Relaxed structures: amorphous Ge5Te78S17

A learned potential made each cell by melting and quenching, and DFT then relaxed it at 0 K.

A cell of the glass, with its volume free (5 Ge, 17 S and 78 Te atoms), relaxed in r2SCAN+rVV10:
100
Lattice="15.0197 0 0 0 15.0197 0 0 0 15.0197" pbc="T T T"
Te 8.324 6.213 0.016
Te 4.991 0.607 0.192
Te 13.523 10.09 0.27
Te 9.188 1.645 0.792
Te 10.783 9.63 0.825
Te 13.08 5.692 0.959
Te 4.551 3.77 1.195
Te 3.101 12.969 1.257
Te 7.453 12.625 1.431
Te 11.071 13.878 1.458
Te 0.52 6.819 1.903
Te 7.711 9.893 1.919
S 3.059 9.241 2.147
Te 14.112 0.348 2.189
Te 1.501 1.785 2.31
Te 1.56 11.068 2.649
Te 6.604 0.897 2.667
Te 12.871 3.595 2.848
Te 8.349 6.707 2.792
Te 5.129 5.929 2.858
Te 11.013 7.678 3.005
Te 11.715 11.646 3.072
Te 14.261 8.571 3.678
Te 4.73 9.188 3.923
Te 9.067 3.648 4.107
Te 4.857 12.454 4.104
S 14.711 13.642 4.273
Te 4.579 0.31 4.521
Te 10.497 1.218 4.596
Te 11.59 5.068 4.88
Te 0.822 2.507 5.109
Te 4.481 4.22 5.103
Te 1.785 5.654 5.185
Te 7.733 12.661 5.29
Te 7.868 0.441 5.409
Te 12.363 13.324 5.354
S 8.455 9.631 5.72
Te 14.056 6.673 5.758
Te 1.178 14.781 5.817
Te 2.938 8.664 6.13
Te 7.852 7.273 6.473
S 11.986 9.642 6.601
S 9.942 12.736 6.625
Te 3.599 12.413 6.667
Te 7.139 4.247 6.759
Ge 9.961 10.514 7.07
Te 12.72 1.477 7.209
Te 3.237 2.182 7.296
S 4.334 10.219 7.391
Te 14.238 3.895 7.697
S 0.138 11.011 7.804
Te 9.723 3.6 8.066
Te 2.004 5.457 8.125
Te 10.849 6.12 8.304
S 1.415 7.758 8.317
Ge 13.078 10.48 8.37
Te 14.637 14.956 8.514
Te 5.647 1.57 8.691
Te 6.212 7.679 8.812
S 12.139 12.415 9.037
Te 5.718 4.936 9.196
S 9.4 9.971 9.175
Te 10.118 0.169 9.654
Te 2.49 13.35 9.806
Te 12.87 5.062 9.925
S 13.097 8.86 9.906
Ge 1.066 11.136 9.894
Ge 10.463 11.624 10.259
Te 5.008 12.264 10.315
S 8.912 13.227 10.492
Te 2.462 9.104 10.744
Te 1.242 1.925 10.818
Te 8.165 3.71 10.754
Te 13.725 0.894 11.155
Te 1.198 4.611 11.175
Te 4.914 0.799 11.253
S 14.609 11.902 11.415
Te 8.85 7.148 11.607
Ge 13.264 10.148 11.719
Te 10.176 1.898 11.839
S 4.496 3.001 12.178
S 11.223 10.951 12.276
Te 4.956 7.042 12.356
Te 11.344 6.41 12.646
Te 8.143 9.555 12.795
S 2.704 10.386 12.847
Te 4.829 11.716 12.975
Te 6.553 3.829 13.216
S 14.048 8.798 13.297
Te 14.311 4.804 13.545
Te 7.508 0.917 13.73
Te 7.965 12.895 13.734
Te 2.744 7.286 14.001
Te 1.518 13.509 14.032
Te 12.518 13.898 14.085
Te 1.556 1.194 14.314
Te 10.401 4.269 14.327
Te 13.441 1.453 14.455
Te 6.238 8.6 14.589
Te 2.216 4.685 14.835

A cell of the glass, with its volume free (5 Ge, 17 S and 78 Te atoms), relaxed in r2SCAN+rVV10:
100
Lattice="15.119 0 0 0 15.119 0 0 0 15.119" pbc="T T T"
Te 9.402 14.819 0.153
Te 12.533 7.742 0.383
Te 12.006 0.79 0.478
Te 8.021 7.736 0.485
S 13.902 4.617 0.567
Te 1.67 9.63 0.65
Te 11.166 11.351 0.817
Te 5.656 11.201 1.063
Te 6.626 2.147 1.588
S 0.061 1.304 1.684
Te 10.863 3.565 1.736
Te 1.928 7.14 1.767
Te 3.08 14.119 1.838
Ge 2.099 2.184 1.954
Te 5.268 4.481 2.019
Ge 14.613 3.411 2.274
Te 10.737 6.303 2.629
Te 13.814 8.838 2.563
Te 11.088 13.612 2.841
S 1.513 4.077 3.025
Te 7.04 8.547 3.084
S 3.355 0.917 3.275
Te 8.407 13.374 3.379
S 14.119 12.992 3.577
Te 11.467 9.908 3.71
Te 8.109 6.075 3.822
S 13.107 3.317 3.921
Te 1.444 12.422 3.923
Te 8.747 2.491 4.121
Te 13.139 5.653 4.722
Te 3.086 8.536 4.79
S 11.669 0.174 4.882
Te 4.515 12.229 4.894
Te 8.378 11.067 5.084
Ge 13.408 14.082 5.401
Te 4.811 3.367 5.465
Te 6.747 1.444 5.738
S 14.662 10.106 5.772
S 15.083 0.329 6.062
Te 12.107 8.735 6.201
Ge 1.461 13.815 6.186
Te 6.15 5.842 6.298
Te 0.894 7.953 6.315
Te 10.361 3.38 6.369
S 1.904 5.368 6.47
Te 3.884 14.578 6.466
Te 14.898 4.428 6.742
Te 9.796 7.052 6.689
Te 4.52 10.063 6.681
Te 7.43 8.634 6.773
S 12.751 12.792 7.143
Te 9.105 12.312 7.521
Ge 14.457 11.397 7.592
Te 10.157 0.995 7.666
Te 2.824 2.231 7.879
S 1.246 12.493 7.975
Te 6.451 13.012 7.965
Te 4.307 6.709 8.366
S 14.144 5.871 8.478
S 8.512 1.738 9.304
Te 11.968 4.614 9.271
Te 10.681 7.108 9.382
S 13.984 10.185 9.388
Te 0.578 1.691 9.543
Te 4.838 1.573 9.695
Te 9.359 10.11 10.001
Te 6.255 6.939 10.302
Te 2.746 9.842 10.333
Te 1.748 7.276 10.586
Te 6.615 9.681 10.586
Te 9.596 3.393 10.8
Te 6.202 13.271 10.831
Te 3.64 14.497 11.106
Te 0.42 11.117 11.178
Te 9.372 13.097 11.161
Te 13.582 13.913 11.198
Te 11.67 1.354 11.255
Te 4.031 3.973 11.494
Te 14.84 4.796 11.866
S 13.345 6.897 11.935
Te 1.756 2.321 12.011
Te 10.408 9.415 12.646
Te 8.465 0.268 12.705
Te 8.912 7.029 12.68
Te 3.287 6.547 12.841
Te 11.749 12.506 12.997
Te 0.147 14.739 13.231
Te 10.916 5.081 13.282
Te 2.097 12.667 13.424
Te 12.874 2.518 13.464
Te 14.479 8.36 13.457
Te 6.735 13.547 14.176
Te 4 10.006 14.258
Te 0.947 5.476 14.494
Te 7.804 10.427 14.536
Te 4.703 0.753 14.85
Te 8.985 3.727 14.822
Te 5.757 5.96 14.854
S 3.034 2.589 15.072
Te 13.731 11.922 15.082

A cell of the glass, with its volume free (5 Ge, 17 S and 78 Te atoms), relaxed in r2SCAN+rVV10:
100
Lattice="15.0939 0 0 0 15.0939 0 0 0 15.0939" pbc="T T T"
Te 5.34 4.702 0.06
Te 10.483 13.72 0.198
Te 8.715 2.379 0.34
Te 1.761 11.276 0.578
Te 12.364 10.578 0.746
Te 2.083 1.703 0.757
Te 9.138 7.491 0.833
Te 14.849 13.185 1.082
Te 12.517 0.333 1.153
Te 14.566 8.956 1.255
Te 14.529 5.013 1.498
Te 2.172 5.773 1.536
Ge 7.294 12.091 1.661
S 5.278 11.172 1.764
Ge 5.266 0.068 1.894
Te 6.943 4.067 2.229
S 7.315 14.269 2.208
S 3.375 13.979 2.302
S 7.173 7.659 2.446
Te 14.994 2.491 2.495
Te 11.098 7.68 3.086
S 8.666 11.169 3.187
Te 11.327 4.957 3.312
S 5.047 1.358 3.711
Ge 7.651 9.27 3.844
Te 14.238 10.261 3.782
Te 2.022 7.127 3.97
Ge 4.775 11.337 3.954
S 2.582 10.942 4.097
Te 4.938 5.025 4.157
Te 11.704 14.112 4.438
Ge 3.832 14.676 4.395
Te 9.104 1.936 4.662
Te 14.541 14.552 4.818
Te 8.984 4.639 4.978
S 5.717 9.575 4.966
Te 13.435 7.962 5.14
S 0.716 5.479 5.209
S 5.329 13.123 5.186
Te 1.557 3.169 5.276
Te 9.464 8.576 5.611
S 2.191 15.051 5.775
Te 13.478 2.466 5.958
Te 11.494 12.013 6.289
Te 6.217 4.322 6.459
Te 14.367 12.071 6.48
Te 2.476 11.231 6.589
Te 10.911 1.294 6.834
Te 6.341 1.58 6.862
Te 12.486 4.964 6.878
S 6.855 7.44 7.302
Te 1.677 8.723 7.331
Te 7.464 9.86 7.614
Te 2.793 3.892 7.81
Te 13.984 9.344 7.78
Te 8.552 13.096 7.764
Te 4.617 7.336 8.249
Te 3.969 1.394 8.4
Te 9.894 3.394 8.534
Te 5.999 13.512 9.125
Te 0.1 2.414 9.176
Te 13.857 4.935 9.392
S 8.421 1.848 9.747
Te 11.774 7.354 9.709
Te 10.86 10.228 9.838
Te 2.018 11.731 9.891
Te 13.336 13.65 9.877
Te 12.713 1.31 9.958
Te 4.983 4.85 10.102
Te 10.072 13.18 10.159
Te 4.831 9.272 10.321
Te 8.116 9.588 10.29
Te 1.004 14.361 10.314
Te 14.708 10.553 10.488
Te 5.102 1.838 11.072
Te 1.467 7.115 11.121
Te 9.642 0.797 11.569
Te 10.197 6.52 11.778
Te 6.53 13.174 11.78
S 3.22 0.972 12.131
Te 1.225 3.059 12.142
Te 4.206 6.328 12.346
Te 14.754 5.438 12.491
Te 11.816 13.293 12.861
Te 4.973 10.685 13.042
Te 9.8 3.471 13.139
Te 1.272 9.127 13.114
Te 11.785 10.307 13.113
Te 0.146 13.773 13.347
Te 6.929 6.386 13.58
Te 7.097 0.605 13.657
Te 2.858 13.138 13.732
Te 13.7 1.531 14.016
Te 11.665 7.354 13.991
Te 7.382 9.474 14.16
Te 12.399 4.021 14.308
S 2.19 3.594 14.446
Te 3.602 8.562 14.522
S 8.071 11.878 14.685
S 5.067 1.074 15.037

A cell of the glass, with its volume free (5 Ge, 17 S and 78 Te atoms), relaxed in r2SCAN+rVV10:
100
Lattice="15.048 0 0 0 15.048 0 0 0 15.048" pbc="T T T"
S 8.147 7.989 0.213
Ge 10.006 9.161 0.478
Te 4.033 9.425 0.472
S 9.333 0.143 0.802
Te 0.904 6.625 0.759
Te 9.534 11.687 0.905
Ge 11.42 0.739 1.03
Te 5.635 12.101 1.248
Ge 13.34 9.011 1.384
S 11.603 2.912 1.455
S 13.475 11.25 1.624
Te 6.316 1.306 1.856
S 11.265 8.466 2.224
Te 0.778 11.688 2.164
Te 0.367 0.346 2.338
Te 6.572 5.008 2.324
Te 3.026 3.715 2.422
S 0.044 8.105 2.484
Te 3.797 0.747 2.82
Te 0.401 3.103 2.904
Te 7.298 7.82 2.986
Te 7.824 11.159 2.978
S 11.947 14.847 3.021
Te 10.067 5.463 3.171
Te 3.957 12.852 3.313
Te 12.814 5.652 3.691
Te 9.606 14.992 3.678
Te 3.388 9.626 3.893
Te 3.689 6.923 4.48
Te 6.933 3.665 4.73
S 14.648 14.733 4.663
Te 9.688 3.192 4.771
Te 13.169 9.187 5.157
Te 10.87 10.811 5.411
Te 14.886 11.444 5.377
Te 1.281 6.305 5.544
Te 6.445 14.51 5.503
S 1.308 14.08 5.58
Te 7.351 7.787 5.833
Te 9.813 6.519 6.21
Te 12.852 4.748 6.273
Te 2.18 10.312 6.339
Te 12.85 1.847 6.363
Te 10.245 14.999 6.499
Te 8.333 12.892 6.777
Te 4.73 5.026 7.272
Te 6.299 1.302 7.541
Te 5.444 10.527 7.535
Te 3.098 2.623 7.635
Te 13.46 7.736 7.816
Te 3.877 12.846 7.995
Te 1.352 14.902 8.018
Te 2.758 6.816 8.143
Te 11.175 11.265 8.087
Te 12.824 13.576 8.17
Te 0.822 3.964 8.316
Te 10.732 7.811 8.55
Te 12.15 2.658 8.921
Te 9.388 3.098 9.256
Te 0.109 12.417 9.339
Te 7.523 7.094 9.532
Te 5.517 14.489 9.575
Te 4.866 9.313 10.111
Te 10.417 14.576 10.299
Te 6.411 4.585 10.45
Te 13.894 6.299 10.494
Te 7.617 11.149 10.601
Te 13.589 10.322 10.661
Te 0.806 8.434 10.848
Te 3.171 6.426 11.018
Te 1.984 0.273 11.161
Te 1.182 4.333 11.169
Te 2.819 10.802 11.181
Te 8.171 1.016 11.308
Te 3.556 2.601 11.334
Te 14.505 1.337 11.355
Te 9.223 7.793 11.597
Te 10.269 4.552 11.734
Te 10.043 12.26 11.698
Te 5.421 12.439 12.379
S 11.162 2.436 12.706
Te 7.338 4.657 13.042
Te 7.599 9.516 13.059
Te 13.375 11.617 13.155
S 0.197 13.014 13.304
Te 7.564 14.112 13.408
S 11.283 9.097 13.645
Ge 14.449 1.627 13.978
Te 5.68 1.073 14.19
S 10.705 5.515 14.181
Te 13.381 7.796 14.165
S 14.097 3.84 14.25
Te 4.972 5.667 14.261
S 12.723 0.174 14.361
Ge 11.862 3.699 14.431
S 2.225 8.013 14.408
Te 3.635 13.631 14.418
Te 1.89 11.342 14.491
Te 3.195 3.478 14.562
S 1.314 1.051 14.832

A cell of the glass, with its volume free (5 Ge, 17 S and 78 Te atoms), relaxed in r2SCAN+rVV10:
100
Lattice="15.1357 0 0 0 15.1357 0 0 0 15.1357" pbc="T T T"
Te 7.167 15.098 0.225
Te 7.217 8.58 0.512
Te 2.064 10.185 0.476
Te 1.441 3.981 0.952
Te 4.397 6.105 0.979
Te 5.874 12.661 1.057
Te 14.563 9.798 1.246
Te 0.282 6.628 1.393
Te 10.991 2.135 1.774
Te 9.72 6.1 1.875
Te 5.22 9.7 2.15
Te 4.537 0.941 2.198
Te 12.735 4.235 2.243
Te 11.013 9.634 2.417
Te 9.515 13.409 2.385
Te 0.093 1.145 2.744
S 7.703 7.098 2.722
Te 2.316 12.655 2.738
Te 8.603 2.981 2.891
Te 5.465 4.827 3.191
Te 14.713 12.329 3.207
Te 2.09 7.126 3.489
Te 3.493 2.934 3.888
Te 12.814 8.215 3.904
Te 11.285 11.982 3.945
Te 7.066 13.257 4.077
Te 14.27 3.217 4.325
S 7.814 1.233 4.442
Te 6.661 10.538 4.363
Te 14.394 14.646 4.839
Te 10.943 6.378 4.985
Te 3.184 10.587 5.335
Te 0.278 6.205 5.45
Te 4.746 6.845 5.633
Te 8.695 7.777 5.649
Te 2.391 0.065 5.841
S 10.295 3.26 5.88
Te 0.46 10.31 5.921
S 10.816 14.873 6.12
Ge 9.211 1.329 6.187
Te 2.659 4.528 6.762
Te 4.902 0.594 6.981
S 8.941 11.828 7.236
S 11.963 9.88 7.275
Te 4.357 12.195 7.341
Te 0.736 2.575 7.524
Te 0.505 8.111 7.61
Te 12.909 12.136 7.647
Ge 10.545 13.331 7.71
Te 12.773 5.506 7.797
Te 3.973 8.279 7.941
S 8.006 1.095 8.035
Ge 10.72 3.864 8.004
Te 4.838 3.175 8.065
S 8.946 8.172 8.07
Te 1.368 13.661 8.054
Ge 9.996 10.123 8.268
Te 6.049 10.205 8.332
S 14.35 14.8 8.304
S 8.676 4.643 8.513
S 11.512 2.124 9.139
Te 14.462 4.002 9.449
Ge 9.609 1.058 9.625
S 10.164 14.024 9.822
Te 4.411 6.232 9.919
Te 0.506 10.207 10.218
S 9.873 10.643 10.448
Te 3.08 2.718 10.529
Te 13.952 0.256 10.778
Te 8.074 4.607 10.888
Te 14.01 7.555 10.869
Te 4.986 14.16 10.872
Te 6.811 7.119 11.006
Te 2.354 13.842 11.008
Te 10.264 8.337 11.32
Te 11.956 5.375 11.358
Te 2.979 9.83 11.395
Te 12.8 13.011 11.434
S 8.811 1.766 11.515
Te 5.389 1.748 11.592
S 1.21 2.415 12.429
Te 14.981 11.916 12.683
Te 8.119 13.912 13.015
Te 6.663 10.224 13.179
Te 10.615 0.385 13.44
Te 0.916 4.548 13.43
Te 14.107 8.272 13.478
Te 2.399 8.209 13.551
Te 13.345 1.513 13.71
Te 12.208 4.132 13.749
Te 11.265 8.804 13.831
Te 9.313 11.59 13.901
S 5.074 11.85 13.996
S 5.021 4.723 14.193
Te 9.009 6.034 14.258
Te 7.25 3.865 14.439
Te 14.595 13.837 14.941
Te 3.013 1.257 15.072
Te 11.471 13.355 15.079
Te 2.271 13.607 15.074

A cell of the glass, with its volume free (5 Ge, 17 S and 78 Te atoms), relaxed in r2SCAN+rVV10:
100
Lattice="15.0624 0 0 0 15.0624 0 0 0 15.0624" pbc="T T T"
Te 14.231 5.291 0.405
Te 6.457 0.931 0.526
Te 3.777 1.757 0.699
Te 0.753 7.893 0.705
Te 14.052 1.097 0.773
Te 3.918 5.111 0.791
Te 2.099 10.621 0.757
Te 12.094 14.1 0.91
Te 14.723 11.971 1.123
Te 8.263 3.621 1.218
Te 5.997 12.729 1.29
Te 0.995 3.571 1.505
Te 5.799 9.909 1.539
Te 12.265 3.24 1.73
Te 9.926 1.543 2.042
Te 10.233 5.585 1.969
Te 8.78 8.271 2.053
Te 2.672 6.98 2.42
S 11.147 8.799 2.493
Te 0.098 14.569 3.287
Te 6.527 0.423 3.653
S 4.816 9.753 3.74
S 8.821 11.227 3.845
S 6.013 2.711 4.024
S 12.524 11.657 4.015
Ge 10.808 10.31 4.116
Te 3.469 13.501 4.053
Te 3.52 2.793 4.192
Te 13.574 6.576 4.236
Te 0.368 2.428 4.296
Te 6.628 6.54 4.546
Te 9.401 13.627 4.559
Te 10.526 5.361 4.922
Te 5.518 11.853 4.946
S 8.14 4.694 5.09
Te 9.746 1.631 5.219
Te 1.09 12.589 5.159
Te 0.418 5.091 5.58
Te 12.475 1.339 5.814
S 10.686 8.908 5.899
Te 1.894 8.014 6.102
Te 14.114 8.782 6.138
Te 11.661 12.928 6.094
Te 6.816 14.486 6.433
Te 4.706 6.562 6.529
Te 3.454 3.974 6.706
Te 0.487 1.399 7.132
Te 3.079 10.354 7.103
Te 4.316 0.239 7.482
S 8.276 11.405 7.616
Ge 9.741 9.732 7.737
Te 6.741 3.439 7.841
Te 13.109 3.126 7.903
Te 10.658 4.734 8.009
Te 14.912 13.501 7.968
Te 9.267 2.283 8.164
S 10.607 14.191 8.249
Te 12.844 7.304 8.359
S 8.911 7.742 8.383
Te 14.464 10.664 8.684
Te 14.977 5.64 9.116
Ge 9.702 12.388 9.101
Te 4.421 12.873 9.068
Te 5.89 9.069 9.192
S 11.112 10.618 9.26
Te 1.776 9.514 9.598
Te 5.326 2.009 9.731
Te 1.973 2.977 10.077
S 4.182 5.963 10.055
Te 13.057 14.454 10.081
Te 2.148 13.961 10.524
Ge 9.201 7.586 10.626
Te 7.456 14.796 10.618
Ge 5.899 7.155 10.97
S 7.768 5.906 11.126
Te 4.434 10.464 11.096
S 8.85 12.776 11.112
S 10.535 2.521 11.21
Te 11.699 7.117 11.323
S 8.554 9.419 11.645
Te 14.833 2.807 11.781
Te 0.199 6.425 11.766
Te 3.56 4.587 11.953
S 5.566 3.398 12.127
Te 14.798 0.021 12.195
Te 8.552 1.56 12.345
Te 0.346 9.344 12.281
Te 12.841 11.952 12.414
Te 4.006 14.668 12.541
Te 2.105 11.489 13.148
Te 4.978 8.136 13.235
Te 11.722 3.003 13.271
Te 11.148 14.02 13.389
Te 10.9 5.673 13.611
Te 6.975 12.256 13.815
Te 8.872 8.584 14.041
Te 9.423 11.233 14.595
Te 12.906 10.393 14.732
Te 2.516 14.474 14.9
Te 6.259 6.358 15.034
